Relaxed surfaces of CTi8 (Fm-3m)

Miller indices refer to the conventional cell with roughly a = 8.3 Å. A slab's termination, or an adsorbate's site, needn't be the most stable one. Unless it was free, the lattice is the bulk crystal's, which may come from another functional.

A (100) slab (3 C and 24 Ti atoms), relaxed in r2SCAN with the first 9 atoms held:
27
Lattice="5.8913 0 0 0 5.8913 0 0 0 25.1619" pbc="T T F"
Ti 1.439 1.439 11.516
Ti 4.452 1.439 11.516
C 2.946 2.946 11.516
Ti 1.439 4.452 11.516
Ti 4.452 4.452 11.516
Ti 0 0 13.551
Ti 2.946 0 13.599
Ti 0 2.946 13.599
Ti 2.946 2.946 13.646
C 0 0 7.163
Ti 1.449 1.449 7.492
Ti 4.442 1.449 7.492
Ti 1.449 4.442 7.492
Ti 4.442 4.442 7.492
Ti 0 0 9.413
Ti 2.946 0 9.391
Ti 0 2.946 9.391
Ti 2.946 2.946 9.377
C 0 0 15.591
Ti 1.5 1.5 15.788
Ti 4.391 1.5 15.788
Ti 1.5 4.392 15.788
Ti 4.391 4.392 15.788
Ti 0 0 17.641
Ti 2.946 0 17.716
Ti 0 2.946 17.716
Ti 2.946 2.946 17.674

A (111) slab (3 C and 24 Ti atoms), relaxed in r2SCAN:
27
Lattice="5.8913 0 0 -2.9456 5.102 0 0 0 26.7804" pbc="T T F"
Ti 2.946 1.701 7.437
Ti 0 1.694 7.457
Ti -1.479 4.255 7.457
Ti 1.479 4.255 7.457
C 0 0 8.617
Ti 0 3.401 9.737
Ti 1.515 0.875 9.793
Ti 4.376 0.875 9.793
Ti 2.946 3.352 9.793
Ti 0 0 12.198
Ti 2.946 0.043 12.178
Ti 1.51 2.53 12.178
Ti 4.381 2.53 12.178
C 0 3.401 13.39
Ti 0 1.658 14.603
Ti 2.946 1.701 14.582
Ti -1.51 4.273 14.603
Ti 1.51 4.273 14.603
Ti 1.43 0.826 16.988
Ti 4.461 0.826 16.988
Ti 0 3.401 17.043
Ti 2.946 3.451 16.988
C 2.946 1.701 18.164
Ti 0 0 19.344
Ti 2.946 0.007 19.323
Ti 1.479 2.548 19.323
Ti 4.413 2.548 19.323

A (311) slab (5 C and 40 Ti atoms), relaxed in r2SCAN with the first 14 atoms held:
45
Lattice="5.8913 0 0 -2.9456 9.7696 0 0 0 27.3175" pbc="T T F"
Ti 0 0 12.388
Ti -1.439 4.854 12.374
Ti 1.439 4.854 12.374
Ti 0 9.749 12.431
C 2.946 6.217 13.016
Ti 0 2.685 13.601
Ti 2.946 2.664 13.644
Ti -1.439 7.58 13.659
Ti 1.439 7.58 13.659
Ti 1.506 0.414 14.886
Ti 4.385 0.414 14.886
Ti 0 5.329 14.9
Ti 2.946 5.309 14.943
C 0 1.776 15.528
Ti 1.431 4.012 7.546
Ti 4.46 4.012 7.546
C 0 5.439 7.833
Ti 2.946 1.713 8.619
Ti 0 1.807 8.671
Ti -1.455 6.61 8.728
Ti 1.455 6.61 8.728
Ti 2.946 4.441 9.839
Ti 0 4.464 9.882
Ti -1.483 9.275 9.983
Ti 1.483 9.275 9.983
C 2.946 0.9 10.478
Ti 1.421 2.226 11.132
Ti 4.471 2.226 11.132
Ti 0 7.098 11.123
Ti 2.946 7.099 11.092
Ti 0 8.032 16.092
Ti 1.495 3.112 16.208
Ti 4.396 3.112 16.208
Ti 2.946 8.02 16.232
Ti 0 0.888 17.395
Ti 2.946 0.882 17.379
Ti -1.486 5.695 17.423
Ti 1.486 5.695 17.423
C 0 7.117 17.956
Ti 2.946 3.557 18.523
Ti 0 3.552 18.63
Ti -1.479 8.354 18.721
Ti 1.479 8.354 18.721
Ti 0 6.136 19.756
Ti 2.946 6.091 19.761

A (211) slab (6 C and 48 Ti atoms, net moment 1.1 μB), relaxed in r2SCAN with the first 27 atoms held:
54
Lattice="5.8913 0 0 0 14.4306 0 0 0 25.8125" pbc="T T F"
Ti 0 6.04 10.751
Ti 2.946 6.013 10.79
C 2.946 9.62 10.79
Ti 0 13.201 10.829
Ti 2.946 13.228 10.79
Ti 1.506 3.58 11.621
Ti 4.385 3.58 11.621
Ti 1.439 10.85 11.66
Ti 4.452 10.85 11.66
Ti 0 1.203 12.491
Ti 2.946 1.23 12.452
C 0 4.81 12.491
Ti 0 8.418 12.491
Ti 2.946 8.39 12.53
Ti 1.439 13.201 13.322
Ti 4.452 13.201 13.322
Ti 1.506 6.04 13.361
Ti 4.385 6.04 13.361
C 2.946 0 14.191
Ti 0 3.58 14.23
Ti 2.946 3.608 14.191
Ti 2.946 10.823 14.191
Ti 0 10.85 14.153
Ti 1.506 8.39 15.022
Ti 4.385 8.39 15.022
Ti 1.439 1.23 15.061
Ti 4.452 1.23 15.061
Ti 0 1.299 7.582
Ti 2.946 1.379 7.575
Ti 1.479 13.408 8.264
Ti 4.412 13.408 8.264
Ti 0 3.609 9.118
Ti 0 10.924 9.132
C 0 0.049 9.199
Ti 2.946 3.646 9.23
Ti 2.946 10.926 9.182
Ti 1.505 1.321 9.942
Ti 4.386 1.321 9.942
Ti 1.466 8.467 9.976
Ti 4.425 8.467 9.976
Ti 2.946 13.229 15.839
Ti 2.946 5.956 15.91
C 0 9.582 15.877
Ti 0 13.219 15.856
Ti 0 5.976 15.951
Ti 1.47 10.786 16.648
Ti 4.421 10.786 16.648
Ti 1.483 3.648 16.656
Ti 4.408 3.648 16.656
Ti 2.946 8.322 17.518
Ti 0 8.381 17.547
C 2.946 4.617 17.749
Ti 1.51 5.951 18.296
Ti 4.381 5.951 18.296
